Relaxed surfaces of PrH3 (Fm-3m)

Miller indices refer to the conventional cell with roughly a = 5.5 Å. A slab's termination, or an adsorbate's site, needn't be the most stable one. Unless it was free, the lattice is the bulk crystal's, which may come from another functional.

A (111) slab (30 H and 10 Pr atoms), relaxed in r2SCAN with the first 18 atoms held:
40
Lattice="3.8801 0 0 0 6.7206 0 0 0 31.4006" pbc="T T F"
Pr 0 2.24 12.532
Pr 1.94 5.6 12.532
H 1.94 1.12 13.324
H 0 4.48 13.324
H 0 0 14.116
H 1.94 3.36 14.116
H 0 2.24 14.908
H 1.94 5.6 14.908
Pr 1.94 1.12 15.7
Pr 0 4.48 15.7
H 0 0 16.492
H 1.94 3.36 16.492
H 0 2.24 17.284
H 1.94 5.6 17.284
H 1.94 1.12 18.076
H 0 4.48 18.076
Pr 0 0 18.868
Pr 1.94 3.36 18.868
H 0 2.265 8.203
H 0 4.628 8.464
H 1.94 0.894 8.565
Pr 1.94 3.251 9.214
Pr 0 0.036 9.505
H 1.94 5.51 9.905
H 0 2.3 10.291
H 1.94 0.927 10.955
H 0 4.698 10.976
H 1.94 3.332 11.606
H 0 0.04 11.803
H 0 2.201 19.597
H 1.94 5.628 19.794
H 1.94 1.313 20.445
H 0 4.263 20.425
H 0 6.66 21.11
H 1.94 3.451 21.496
Pr 0 2.204 21.896
Pr 1.94 5.71 22.187
H 1.94 1.346 22.835
H 0 4.332 22.937
H 0 6.696 23.198

A (111) slab (15 H and 5 Pr atoms), relaxed in r2SCAN with the first 8 atoms held:
20
Lattice="3.8801 0 0 -1.9401 3.3603 0 0 0 30.6085" pbc="T T F"
Pr 0 2.24 12.532
H 1.94 1.12 13.324
H 0 0 14.116
H 0 2.24 14.908
Pr 1.94 1.12 15.7
H 0 0 16.492
H 0 2.24 17.284
H 1.94 1.12 18.076
H 0 2.24 8.107
H 1.94 1.12 8.894
Pr 0 0 9.21
H 0 2.24 10.278
H 1.94 1.12 11.409
H 0 0 11.705
Pr 0 0 18.771
H 0 2.24 19.669
H 1.94 1.12 20.694
H 0 0 21.453
Pr 0 2.24 21.936
H 1.94 1.12 23.023

A (331) slab (54 H and 18 Pr atoms), relaxed in r2SCAN with the first 26 atoms held:
72
Lattice="7.7603 0 0 1.9401 8.4566 0 0 0 26.8899" pbc="T T F"
H 3.88 3.561 11.557
H 7.76 3.561 11.557
H 1.94 2.225 11.871
H 5.82 2.225 11.871
Pr 3.88 0.89 12.186
Pr 7.76 0.89 12.186
H 3.88 8.011 12.501
H 7.76 8.011 12.501
H 1.94 6.676 12.816
H 5.82 6.676 12.816
H 3.88 5.341 13.13
H 7.76 5.341 13.13
Pr 1.94 4.006 13.445
Pr 5.82 4.006 13.445
H 3.88 2.67 13.76
H 7.76 2.67 13.76
H 1.94 1.335 14.074
H 5.82 1.335 14.074
H 0 0 14.389
H 3.88 0 14.389
Pr 3.88 7.121 14.704
Pr 7.76 7.121 14.704
H 1.94 5.786 15.019
H 5.82 5.786 15.019
H 3.88 4.451 15.333
H 7.76 4.451 15.333
H 1.795 1.401 7.949
H 5.985 1.408 7.935
Pr 3.899 0.283 8.498
H 3.891 2.533 8.483
H 7.678 7.258 8.542
H 3.984 7.279 8.554
Pr 1.943 8.371 8.612
H 7.831 4.307 9.152
H 3.81 4.518 9.398
H 5.839 5.713 9.451
H 1.943 6.302 9.52
Pr 5.788 3.257 9.723
Pr 2.011 3.17 9.762
H 7.742 1.795 9.897
H 4.952 1.195 10.148
H 2.803 1.141 10.151
H 5.85 7.692 10.53
H 8.632 8.234 10.486
H 3.001 8.268 10.487
Pr 7.721 6.18 10.826
Pr 3.935 6.241 10.862
H 1.964 4.917 11.247
H 5.803 4.832 11.374
H 1.957 3.179 15.516
H 5.797 3.094 15.643
Pr 3.826 1.771 16.028
Pr 7.799 1.831 16.064
H 1.91 0.319 16.36
H 6.7 8.2 16.403
H 8.828 8.234 16.404
H 2.809 6.817 16.742
H 4.957 6.871 16.738
H 7.779 6.216 16.992
Pr 5.749 4.841 17.127
Pr 1.972 4.754 17.167
H 5.817 1.71 17.37
H 1.921 2.299 17.439
H 3.95 3.494 17.492
H 7.69 3.704 17.738
H 3.776 0.733 18.336
H 7.843 0.754 18.348
Pr 7.757 8.097 18.278
H 3.869 5.478 18.407
Pr 3.861 7.728 18.392
H 5.965 6.611 18.941
H 1.775 6.603 18.955

A (110) slab (21 H and 7 Pr atoms), relaxed in r2SCAN with the first 12 atoms held:
28
Lattice="3.8801 0 0 0 5.4873 0 0 0 27.2004" pbc="T T F"
Pr 0 0 11.66
H 1.94 1.372 11.66
H 0 2.744 11.66
H 1.94 4.116 11.66
H 1.94 0 13.6
H 0 1.372 13.6
Pr 1.94 2.744 13.6
H 0 4.116 13.6
Pr 0 0 15.54
H 1.94 1.372 15.54
H 0 2.744 15.54
H 1.94 4.116 15.54
H 1.94 1.281 7.535
H 1.94 4.206 7.535
Pr 0 0 7.96
H 0 2.744 8.151
H 1.94 0 9.486
Pr 1.94 2.744 9.555
H 0 1.289 9.769
H 0 4.199 9.769
H 0 1.289 17.432
H 0 4.199 17.432
Pr 1.94 2.744 17.645
H 1.94 0 17.715
H 0 2.744 19.049
Pr 0 0 19.241
H 1.94 1.281 19.665
H 1.94 4.206 19.665
